Relaxed structures from a DFT study of these cases:
- Co (P63/mmc)
- pseudomorphic Co on Ir(111)

They can include metastable forms and reference structures, such as a clean host or a free molecule. Learned potentials proposed many of the starting structures, and made any amorphous part.

Whole layers (CoIr8, net moment 2.3 μB), relaxed in r2SCAN+rVV10 with the first 2 atoms held:
9
Lattice="2.7111 0 0 1.3555 2.3478 0 0 0 37.5" pbc="T T F"
Ir 1.355 0.783 2
Ir 2.711 1.565 4.214
Ir 1.355 2.347 6.407
Ir 1.355 0.782 8.63
Ir 2.711 1.567 10.844
Ir 1.355 2.347 13.06
Ir 1.355 0.776 15.266
Ir 2.711 1.571 17.509
Co 2.711 0.024 19.523

Whole layers (CoIr8, net moment 2.5 μB), relaxed in r2SCAN+rVV10 with the first 2 atoms held:
9
Lattice="2.7111 0 0 1.3555 2.3478 0 0 0 37.5" pbc="T T F"
Ir 1.355 0.783 2
Ir 2.711 1.565 4.214
Ir 1.356 2.347 6.408
Ir 1.357 0.783 8.63
Ir 2.714 1.566 10.844
Ir 1.359 2.346 13.061
Ir 1.36 0.779 15.269
Ir 2.717 1.572 17.497
Co 1.362 0.776 19.507

Whole layers (CoIr8, net moment 2 μB), relaxed in PBEsol with the first 2 atoms held:
9
Lattice="2.7085 0 0 1.3542 2.3456 0 0 0 37.4648" pbc="T T F"
Ir 1.354 0.782 1.998
Ir 2.708 1.564 4.21
Ir 0 0 6.402
Ir 1.354 0.782 8.621
Ir 2.708 1.563 10.833
Ir 1.354 2.345 13.047
Ir 1.354 0.782 15.255
Ir 2.708 1.564 17.489
Co 2.708 0.002 19.473

Whole layers (CoIr8, net moment 2 μB), relaxed in rev-vdW-DF2 with the first 2 atoms held:
9
Lattice="2.7288 0 0 1.3644 2.3632 0 0 0 37.7456" pbc="T T F"
Ir 1.364 0.788 2.013
Ir 2.729 1.575 4.241
Ir 0 0 6.45
Ir 1.365 0.787 8.687
Ir 2.729 1.574 10.915
Ir 1.365 2.362 13.146
Ir 1.365 0.786 15.369
Ir 2.729 1.571 17.622
Co 1.365 2.36 19.627

Whole layers (CoIr8, net moment 2.1 μB), relaxed in RPBE with the first 2 atoms held:
9
Lattice="2.7481 0 0 1.374 2.3799 0 0 0 38.0126" pbc="T T F"
Ir 1.374 0.793 2.027
Ir 2.748 1.587 4.271
Ir 0 0 6.493
Ir 1.374 0.793 8.745
Ir 2.748 1.586 10.989
Ir 0 0 13.235
Ir 1.374 0.794 15.472
Ir 2.748 1.587 17.745
Co 2.748 0.001 19.776

Whole layers (Co2Ir8, net moment 4.1 μB), relaxed in r2SCAN+rVV10 with the first 2 atoms held:
10
Lattice="2.7111 0 0 1.3555 2.3478 0 0 0 37.5" pbc="T T F"
Ir 1.355 0.783 2
Ir 2.711 1.565 4.214
Ir 0.001 0 6.407
Ir 1.357 0.783 8.63
Ir 2.713 1.566 10.843
Ir 0.003 0.001 13.06
Ir 1.359 0.783 15.266
Ir 2.714 1.568 17.491
Co 2.712 0.017 19.573
Co 1.357 0.798 21.334

Whole layers (Co2Ir8, net moment 4 μB), relaxed in r2SCAN+rVV10 with the first 2 atoms held:
10
Lattice="2.7111 0 0 1.3555 2.3478 0 0 0 37.5" pbc="T T F"
Ir 1.355 0.783 2
Ir 2.711 1.565 4.214
Ir 0 0 6.407
Ir 1.355 0.782 8.63
Ir 2.711 1.565 10.844
Ir 0 0 13.06
Ir 1.355 0.782 15.266
Ir 2.711 1.565 17.494
Co 2.711 0 19.572
Co 2.711 1.566 21.347

Whole layers (Co2Ir8, net moment 3.6 μB), relaxed in PBEsol with the first 2 atoms held:
10
Lattice="2.7085 0 0 1.3542 2.3456 0 0 0 37.4648" pbc="T T F"
Ir 1.354 0.782 1.998
Ir 2.708 1.564 4.21
Ir 0 0 6.401
Ir 1.354 0.782 8.62
Ir 2.708 1.564 10.833
Ir 0 0 13.045
Ir 1.354 0.782 15.251
Ir 2.709 1.563 17.474
Co 1.354 2.345 19.525
Co 2.709 1.563 21.302

Whole layers (Co2Ir8, net moment 3.6 μB), relaxed in rev-vdW-DF2 with the first 2 atoms held:
10
Lattice="2.7288 0 0 1.3644 2.3632 0 0 0 37.7456" pbc="T T F"
Ir 1.364 0.788 2.013
Ir 2.729 1.575 4.241
Ir 0 0 6.449
Ir 1.365 0.788 8.686
Ir 2.729 1.575 10.915
Ir 0 0 13.145
Ir 1.365 0.788 15.366
Ir 2.729 1.575 17.608
Co 0 0 19.677
Co 2.729 1.575 21.472

Whole layers (Co2Ir8, net moment 3.7 μB), relaxed in RPBE with the first 2 atoms held:
10
Lattice="2.7481 0 0 1.374 2.3799 0 0 0 38.0126" pbc="T T F"
Ir 1.374 0.793 2.027
Ir 2.748 1.587 4.271
Ir 0 0 6.494
Ir 1.374 0.794 8.748
Ir 2.748 1.587 10.993
Ir 0 0.001 13.24
Ir 1.374 0.794 15.477
Ir 2.748 1.586 17.734
Co 1.374 2.378 19.839
Co 2.748 1.585 21.673

Whole layers (Co3Ir8, net moment 5.9 μB), relaxed in r2SCAN+rVV10 with the first 2 atoms held:
11
Lattice="2.7111 0 0 1.3555 2.3478 0 0 0 37.5" pbc="T T F"
Ir 1.355 0.783 2
Ir 2.711 1.565 4.214
Ir 1.357 2.346 6.407
Ir 1.359 0.78 8.629
Ir 2.715 1.561 10.844
Ir 1.361 2.343 13.059
Ir 1.363 0.777 15.264
Ir 2.718 1.559 17.493
Co 1.361 2.34 19.568
Co 2.742 1.573 21.416
Co 1.357 2.337 23.206

Whole layers (Co3Ir8, net moment 6.1 μB), relaxed in r2SCAN+rVV10 with the first 2 atoms held:
11
Lattice="2.7111 0 0 1.3555 2.3478 0 0 0 37.5" pbc="T T F"
Ir 1.355 0.783 2
Ir 2.711 1.565 4.214
Ir 2.71 0.001 6.407
Ir 1.354 0.785 8.629
Ir 2.709 1.568 10.844
Ir 2.709 0.004 13.06
Ir 1.353 0.787 15.265
Ir 2.708 1.57 17.498
Co 2.708 0.005 19.566
Co 2.708 1.571 21.426
Co 1.352 0.789 23.193

Whole layers (Co3Ir8, net moment 5.4 μB), relaxed in PBEsol with the first 2 atoms held:
11
Lattice="2.7085 0 0 1.3542 2.3456 0 0 0 37.4648" pbc="T T F"
Ir 1.354 0.782 1.998
Ir 2.708 1.564 4.21
Ir 1.354 2.345 6.401
Ir 1.355 0.781 8.621
Ir 2.709 1.562 10.834
Ir 1.355 2.344 13.048
Ir 1.356 0.78 15.253
Ir 2.71 1.562 17.482
Co 1.356 2.343 19.514
Co 2.71 1.561 21.4
Co 1.356 0.78 23.188

Whole layers (Co3Ir8, net moment 5.4 μB), relaxed in rev-vdW-DF2 with the first 2 atoms held:
11
Lattice="2.7288 0 0 1.3644 2.3632 0 0 0 37.7456" pbc="T T F"
Ir 1.364 0.788 2.013
Ir 2.729 1.575 4.241
Ir 1.365 2.363 6.45
Ir 1.365 0.787 8.687
Ir 2.729 1.575 10.916
Ir 1.365 2.363 13.147
Ir 1.365 0.787 15.368
Ir 2.729 1.575 17.616
Co 1.365 2.362 19.666
Co 2.729 1.574 21.566
Co 1.365 0.787 23.372

Whole layers (Co3Ir8, net moment 5.6 μB), relaxed in RPBE with the first 2 atoms held:
11
Lattice="2.7481 0 0 1.374 2.3799 0 0 0 38.0126" pbc="T T F"
Ir 1.374 0.793 2.027
Ir 2.748 1.587 4.271
Ir 0 0 6.493
Ir 1.374 0.793 8.745
Ir 2.748 1.586 10.99
Ir 1.374 2.379 13.236
Ir 1.374 0.793 15.472
Ir 2.748 1.586 17.736
Co 0 0 19.821
Co 2.748 1.586 21.768
Co 1.374 0.793 23.612

Whole layers (CoIr8, net moment 2.8 μB), relaxed in r2SCAN+rVV10 with the first 2 atoms held:
9
Lattice="2.7111 0 0 1.3555 2.3478 0 0 0 37.5" pbc="T T F"
Ir 1.355 0.783 2
Ir 2.711 1.565 4.214
Ir 0 0 6.409
Ir 1.355 0.782 8.631
Ir 2.71 1.565 10.845
Ir 4.066 2.347 13.053
Ir 1.355 0.782 15.275
Co 2.711 1.565 17.368
Ir 4.066 2.348 19.366

Whole layers (CoIr8, net moment 2.8 μB), relaxed in r2SCAN+rVV10 with the first 2 atoms held:
9
Lattice="2.7111 0 0 1.3555 2.3478 0 0 0 37.5" pbc="T T F"
Ir 1.355 0.783 2
Ir 2.711 1.565 4.214
Ir 0 0 6.408
Ir 1.356 0.783 8.63
Ir 2.712 1.566 10.843
Ir 0.001 0.001 13.049
Ir 1.357 0.783 15.282
Co 2.712 1.566 17.353
Ir 1.357 0.784 19.342

Whole layers (CoIr8, net moment 2.1 μB), relaxed in PBEsol with the first 2 atoms held:
9
Lattice="2.7085 0 0 1.3542 2.3456 0 0 0 37.4648" pbc="T T F"
Ir 1.354 0.782 1.998
Ir 2.708 1.564 4.21
Ir 4.061 2.345 6.402
Ir 1.351 0.78 8.62
Ir 2.704 1.561 10.832
Ir 4.057 2.343 13.04
Ir 1.347 0.778 15.268
Co 2.701 1.56 17.298
Ir 1.346 0.778 19.274

Whole layers (CoIr8, net moment 2.2 μB), relaxed in rev-vdW-DF2 with the first 2 atoms held:
9
Lattice="2.7288 0 0 1.3644 2.3632 0 0 0 37.7456" pbc="T T F"
Ir 1.364 0.788 2.013
Ir 2.729 1.575 4.241
Ir 4.092 2.363 6.45
Ir 1.363 0.787 8.686
Ir 2.726 1.574 10.914
Ir 4.09 2.361 13.139
Ir 1.361 0.786 15.384
Co 2.725 1.573 17.434
Ir 1.36 0.785 19.428

Whole layers (CoIr8, net moment 2.5 μB), relaxed in RPBE with the first 2 atoms held:
9
Lattice="2.7481 0 0 1.374 2.3799 0 0 0 38.0126" pbc="T T F"
Ir 1.374 0.793 2.027
Ir 2.748 1.587 4.271
Ir 0 0 6.493
Ir 1.375 0.794 8.745
Ir 2.749 1.587 10.988
Ir 0.001 0.001 13.227
Ir 1.376 0.794 15.486
Co 2.75 1.588 17.58
Ir 1.376 0.794 19.603
